Relaxed point defects in VPO5 (Pnma)

Each is one defect in a periodic cell, named by the atoms that it adds and removes. Nearby atoms may have rearranged, and its site needn't be the most stable one. Unless it was free, the lattice is the bulk crystal's, which may come from another functional.

One interstitial O atom (O21P4V4, net moment 2 μB), relaxed in r2SCAN with the lattice free:
29
Lattice="-0.0002 6.1517 -0.0007 0.2059 -0.0007 7.1629 7.8548 6.1514 0.2212" pbc="T T T"
O 5.816 7.641 0.288
O 7.427 10.717 0.338
P 0.911 4.566 0.833
O 2.942 7.641 1.051
V 1.471 1.49 1.594
O 1.073 3.336 1.725
O 1.072 5.795 1.726
O 5.024 5.794 2.02
O 5.022 9.487 2.02
V 5.406 7.641 2.086
O 6.841 7.642 2.708
P 4.958 4.565 2.935
O 1.785 1.49 3.401
O 3.582 4.566 3.641
O 4.316 7.64 3.681
O 6.105 10.715 3.935
P 2.971 7.641 4.391
O 0.99 4.565 4.622
V 2.486 4.566 5.157
O 2.847 2.721 5.292
O 2.844 6.411 5.292
O 7.252 6.421 5.606
O 7.252 8.859 5.605
V 6.846 10.716 5.697
O 5.167 3.92 6.455
O 5.165 5.208 6.453
P 7.269 7.64 6.517
O 2.288 4.566 6.959
O 0.684 1.489 7.148
